Relaxed structures: C2/m Al2O3(100) on Fd-3m ZnCr2O4(100)

2 cells of Al2O3(100) on 1 of ZnCr2O4(100), with [010] along [011]; the film is strained by +4.6% and +0.9% in the plane and −3.0% along its normal. The learned potential PET-MAD placed the film on the substrate, for up to three pairs of terminations. DFT then relaxed up to 6 Å on each side of the interface, with the rest of the substrate held and the rest of the film rigid, and the same atoms of each slab alone.

The strained slab of C2/m Al2O3(100) alone (32 Al and 48 O atoms), relaxed in r2SCAN+rVV10:
80
Lattice="5.8641 0 0 -0.0701 5.8637 0 0 0 33.6" pbc="T T F"
O 0.004 0.014 6.641
O 2.936 0.014 6.641
O -0.035 3.368 6.622
O 2.897 3.368 6.623
Al 1.415 4.619 6.875
Al 4.347 4.619 6.875
Al -0.015 1.695 7.364
Al 2.917 1.695 7.364
O 1.451 1.707 8.358
O 4.384 1.708 8.358
O 1.413 4.599 8.683
O 4.345 4.599 8.683
Al -0.054 4.636 9.636
Al 2.878 4.636 9.636
Al 1.456 1.611 10.222
Al 4.388 1.611 10.222
O -0.003 0.407 10.327
O 2.929 0.407 10.327
O -0.032 2.992 10.404
O 2.9 2.992 10.404
O 1.454 1.772 12.134
O 4.386 1.772 12.134
O 1.423 4.39 12.232
O 4.355 4.39 12.232
Al -0.037 3.172 12.296
Al 2.895 3.172 12.296
Al 1.475 0.155 12.968
Al 4.407 0.155 12.968
O 0.008 0.213 13.934
O 2.941 0.213 13.934
O -0.033 3.059 14.135
O 2.899 3.059 14.135
Al 1.433 3.116 15.101
Al 4.365 3.116 15.101
Al 0.012 0.1 15.773
Al 2.944 0.1 15.773
O 1.414 4.747 15.835
O 4.346 4.747 15.835
O 1.452 1.498 15.935
O 4.385 1.498 15.935
O 0.006 0.282 17.666
O 2.938 0.282 17.666
Al 1.447 1.682 17.828
Al 4.379 1.682 17.828
O -0.026 2.901 17.764
O 2.907 2.901 17.764
Al -0.044 4.529 18.5
Al 2.888 4.529 18.5
O 1.422 4.587 19.466
O 4.354 4.587 19.466
O 1.451 1.569 19.667
O 4.383 1.569 19.667
Al -0.015 1.626 20.633
Al 2.917 1.626 20.633
Al 1.426 4.474 21.305
Al 4.358 4.474 21.305
O -0.035 3.257 21.367
O 2.897 3.257 21.367
O 0.004 0.009 21.467
O 2.936 0.009 21.467
O 1.42 4.65 23.193
O 4.352 4.65 23.193
O 1.459 1.374 23.266
O 4.391 1.374 23.266
Al 0 0.17 23.381
Al 2.932 0.17 23.381
Al 1.441 3.008 23.964
Al 4.373 3.008 23.964
O -0.025 3.044 24.915
O 2.907 3.044 24.915
O 0.005 0.072 25.245
O 2.937 0.072 25.245
Al 1.471 0.086 26.239
Al 4.403 0.086 26.239
Al -0.029 3.025 26.725
Al 2.903 3.025 26.725
O 1.452 1.769 26.964
O 4.384 1.769 26.964
O 1.423 4.274 26.983
O 4.355 4.274 26.983

The interface (32 Al, 18 Cr, 84 O and 9 Zn atoms), relaxed in r2SCAN+rVV10:
143
Lattice="5.8641 0 0 -0.0701 5.8637 0 0 0 56" pbc="T T F"
O 0.386 0.128 7.221
O 2.293 2.94 7.617
Cr 1.266 1.533 7.691
Zn -0.014 4.917 8.697
Cr 2.898 3.001 9.426
O 1.526 1.418 9.629
O 4.161 1.53 9.551
O 4.214 4.498 9.654
O 1.581 4.51 9.782
Cr 2.959 0.134 9.867
Zn 5.731 1.479 10.708
O 2.897 3.095 11.591
Cr 1.427 4.387 11.748
Cr 4.345 4.372 11.749
O 2.903 5.741 11.746
O 5.818 3.069 11.841
O 5.789 5.723 11.839
Zn 2.915 1.546 12.789
O 1.291 4.415 13.731
O 4.468 4.38 13.731
Cr 0 0 13.831
Cr -0.035 2.932 13.831
O 4.503 1.449 13.93
O 1.326 1.483 13.93
Zn 2.88 4.398 14.874
O 5.845 0.122 15.817
O -0.016 2.809 15.817
Cr 1.448 1.466 15.916
Cr 4.381 1.466 15.916
O 2.913 0.122 16.016
O 2.916 2.809 16.016
Zn -0.052 4.398 16.959
O 1.571 1.449 17.903
O 4.258 1.483 17.903
Cr 2.932 0 18.002
Cr 2.897 2.932 18.002
O 1.536 4.38 18.101
O 4.223 4.415 18.101
Zn -0.018 1.466 19.045
O 2.878 3.054 19.988
O 2.881 5.741 19.988
Cr 1.413 4.398 20.088
Cr 4.346 4.398 20.088
O 5.81 3.054 20.187
O -0.051 5.741 20.187
Zn 2.861 1.465 21.126
O 1.277 4.424 22.067
O 4.459 4.389 22.074
Cr 5.863 0.006 22.163
O 4.495 1.461 22.239
Cr -0.035 2.942 22.176
O 1.299 1.487 22.28
Zn 2.844 4.478 23.232
Cr 4.295 1.482 24.13
O 5.801 2.84 24.144
O 5.785 0.154 24.171
O 2.918 0.205 24.301
Cr 1.443 1.483 24.334
O 2.914 2.855 24.371
Zn 5.323 4.437 25.148
O 1.487 1.741 26.228
Cr 2.755 2.953 26.361
O 4.223 4.068 26.582
O 2.884 2.827 28.32
O 5.603 5.742 28.42
O 3.053 5.791 28.415
O 5.5 2.741 28.503
Al 4.333 4.295 28.456
Al 4.413 1.248 28.696
Al 1.401 5.754 29.149
Al 1.284 2.793 29.205
O 1.369 4.282 30.139
O 1.411 1.334 30.169
O 4.236 4.264 30.368
O 4.268 1.327 30.468
Al 4.296 2.823 31.371
Al 4.259 5.7 31.384
Al 1.287 1.339 32.012
Al 1.261 4.279 32.002
O 0.068 2.809 32.079
O 0.026 5.725 32.101
O 2.663 2.812 32.178
O 2.624 5.724 32.18
O 1.457 1.341 33.911
O 1.422 4.273 33.911
O 4.075 1.341 34.009
O 4.04 4.273 34.009
Al 2.84 2.799 34.073
Al 2.805 5.731 34.073
Al 5.704 1.343 34.745
Al 5.669 4.274 34.745
O 5.745 2.809 35.711
O 5.709 5.741 35.711
O 2.727 2.802 35.912
O 2.692 5.734 35.912
Al 2.801 1.336 36.878
Al 2.766 4.268 36.878
O 4.432 1.336 37.612
Al 5.632 2.811 37.55
O 4.397 4.268 37.612
Al 5.597 5.743 37.55
O 1.184 1.337 37.712
O 1.149 4.268 37.712
O 5.814 2.807 39.443
O 5.779 5.739 39.443
O 2.568 2.807 39.541
O 2.533 5.739 39.541
Al 1.368 1.333 39.605
Al 1.333 4.265 39.605
Al 4.197 2.809 40.277
Al 4.162 5.74 40.277
O 4.272 1.343 41.243
O 4.237 4.275 41.243
O 1.254 1.336 41.444
O 1.219 4.268 41.444
Al 1.294 2.802 42.41
Al 1.259 5.734 42.41
Al 4.159 1.345 43.082
O 2.925 2.802 43.144
Al 4.124 4.277 43.082
O 2.89 5.734 43.144
O 5.54 2.802 43.243
O 5.505 5.734 43.243
O 1.059 1.342 45.043
O 4.336 1.342 44.97
O 1.024 4.274 45.043
O 4.301 4.274 44.97
Al 5.702 2.8 45.158
Al 5.667 5.732 45.158
Al 2.693 1.343 45.741
Al 2.658 4.275 45.741
O 2.712 2.81 46.692
O 2.677 5.741 46.692
O 5.604 2.804 47.022
O 5.569 5.736 47.022
Al 5.635 1.338 48.016
Al 5.6 4.27 48.016
Al 2.693 2.805 48.502
Al 2.658 5.737 48.502
O 1.454 1.339 48.741
O 1.419 4.271 48.741
O 3.959 1.34 48.76
O 3.924 4.272 48.76
